Relaxed structures: Zr(0001) on NaCl(001) (rock salt structure)

The metal film is strained to fit the substrate, and the learned potential PET-MAD placed it. DFT then relaxed the substrate's upper half and the film's two nearest planes, with the rest of the film rigid.

The strained film alone (56 Zr atoms), relaxed in r2SCAN+rVV10:
56
Lattice="3.9366 3.9366 0 -15.7464 15.7464 0 0 0 27.7196" pbc="T T F"
Zr -0.34 4.397 14.439
Zr -7.07 11.173 14.434
Zr -12.434 12.59 14.439
Zr -11.574 15.683 14.446
Zr -1.18 1.322 14.47
Zr 1.907 2.162 14.463
Zr -3.434 3.545 14.465
Zr -5.672 5.816 14.463
Zr -2.585 6.658 14.472
Zr -7.913 8.085 14.475
Zr -4.832 8.915 14.469
Zr -10.168 10.34 14.483
Zr -9.319 13.423 14.482
Zr -14.655 14.799 14.472
Zr 0.082 2.583 16.917
Zr 3.18 3.42 16.913
Zr -2.164 4.822 16.916
Zr 0.923 5.67 16.919
Zr -4.419 7.079 16.917
Zr -1.318 7.922 16.914
Zr -6.679 9.329 16.906
Zr -3.574 10.171 16.915
Zr -8.896 11.574 16.921
Zr -5.837 12.407 16.907
Zr -11.183 13.81 16.902
Zr -8.074 14.689 16.923
Zr -13.413 16.077 16.917
Zr -10.315 16.907 16.927
Zr -1.126 1.37 19.597
Zr 1.967 2.213 19.597
Zr -3.375 3.619 19.597
Zr -0.282 4.463 19.597
Zr -5.625 5.869 19.597
Zr -2.532 6.712 19.597
Zr -7.874 8.118 19.597
Zr -4.781 8.962 19.597
Zr -10.124 10.368 19.597
Zr -7.031 11.211 19.597
Zr -12.373 12.617 19.597
Zr -9.28 13.461 19.597
Zr -14.623 14.867 19.597
Zr -11.53 15.71 19.597
Zr 0.186 2.682 22.166
Zr 3.279 3.525 22.166
Zr -2.063 4.931 22.166
Zr 1.03 5.775 22.166
Zr -4.313 7.181 22.166
Zr -1.219 8.024 22.166
Zr -6.562 9.43 22.166
Zr -3.469 10.274 22.166
Zr -8.811 11.68 22.166
Zr -5.718 12.523 22.166
Zr -11.061 13.929 22.166
Zr -7.968 14.773 22.166
Zr -13.31 16.179 22.166
Zr -10.217 17.022 22.166

The substrate's slab alone (24 Cl and 24 Na atoms), relaxed in r2SCAN+rVV10:
48
Lattice="3.9366 3.9366 0 -15.7464 15.7464 0 0 0 27.7196" pbc="T T F"
Cl 0.001 0 5.5
Cl -3.935 3.937 5.5
Cl 0.001 3.937 5.5
Cl -7.872 7.873 5.5
Cl -3.935 7.873 5.5
Cl -11.809 11.81 5.5
Cl -7.872 11.81 5.5
Cl -11.809 15.746 5.5
Na -1.966 1.969 5.595
Na 1.97 1.969 5.595
Na -5.903 5.905 5.595
Na -1.966 5.905 5.595
Na -9.84 9.842 5.595
Na -5.903 9.842 5.595
Na -13.776 13.779 5.595
Na -9.84 13.779 5.595
Na 0 0 8.342
Cl -1.968 1.968 8.342
Cl 1.968 1.968 8.342
Na -3.937 3.937 8.342
Na 0 3.937 8.342
Cl -5.905 5.905 8.342
Cl -1.968 5.905 8.342
Na -7.873 7.873 8.342
Na -3.937 7.873 8.342
Cl -9.841 9.841 8.342
Cl -5.905 9.841 8.342
Na -11.81 11.81 8.342
Na -7.873 11.81 8.342
Cl -13.778 13.778 8.342
Cl -9.841 13.778 8.342
Na -11.81 15.746 8.342
Na -1.956 1.976 11.089
Na -5.893 5.913 11.089
Na -1.956 5.913 11.089
Na -9.83 9.849 11.089
Na -5.893 9.849 11.089
Na -13.766 13.786 11.089
Na -9.83 13.786 11.089
Na -13.766 17.723 11.089
Cl -3.926 3.943 11.181
Cl 0.01 3.943 11.181
Cl -7.863 7.88 11.181
Cl -3.926 7.88 11.181
Cl -11.8 11.816 11.181
Cl -7.863 11.816 11.181
Cl -15.736 15.753 11.181
Cl -11.8 15.753 11.181

The strained film alone (56 Zr atoms), relaxed in r2SCAN+rVV10:
56
Lattice="3.9366 3.9366 0 -15.7464 15.7464 0 0 0 27.7196" pbc="T T F"
Zr -1.172 1.32 13.478
Zr 1.921 2.163 13.478
Zr -3.422 3.569 13.478
Zr -0.329 4.413 13.478
Zr -5.671 5.819 13.478
Zr -2.578 6.662 13.478
Zr -7.921 8.068 13.478
Zr -4.828 8.912 13.478
Zr -10.17 10.318 13.478
Zr -7.077 11.161 13.478
Zr -12.42 12.567 13.478
Zr -9.327 13.411 13.478
Zr -14.669 14.817 13.478
Zr -11.576 15.66 13.477
Zr 0.101 2.592 15.928
Zr 3.194 3.436 15.928
Zr -2.148 4.842 15.928
Zr 0.945 5.686 15.928
Zr -4.398 7.091 15.928
Zr -1.304 7.935 15.928
Zr -6.647 9.341 15.928
Zr -3.554 10.184 15.928
Zr -8.896 11.59 15.928
Zr -5.803 12.434 15.928
Zr -11.146 13.84 15.928
Zr -8.053 14.683 15.928
Zr -13.395 16.089 15.928
Zr -10.302 16.933 15.928
Zr -1.17 1.319 18.611
Zr 1.923 2.162 18.611
Zr -3.42 3.568 18.611
Zr -0.327 4.412 18.611
Zr -5.669 5.818 18.611
Zr -2.576 6.661 18.611
Zr -7.919 8.067 18.611
Zr -4.826 8.911 18.611
Zr -10.168 10.317 18.611
Zr -7.075 11.16 18.611
Zr -12.417 12.566 18.611
Zr -9.324 13.41 18.611
Zr -14.667 14.816 18.611
Zr -11.574 15.659 18.611
Zr 0.142 2.631 21.18
Zr 3.235 3.475 21.18
Zr -2.107 4.88 21.18
Zr 0.986 5.724 21.18
Zr -4.357 7.13 21.18
Zr -1.264 7.974 21.18
Zr -6.606 9.379 21.18
Zr -3.513 10.223 21.18
Zr -8.856 11.629 21.18
Zr -5.763 12.472 21.18
Zr -11.105 13.878 21.18
Zr -8.012 14.722 21.18
Zr -13.355 16.128 21.18
Zr -10.262 16.971 21.18
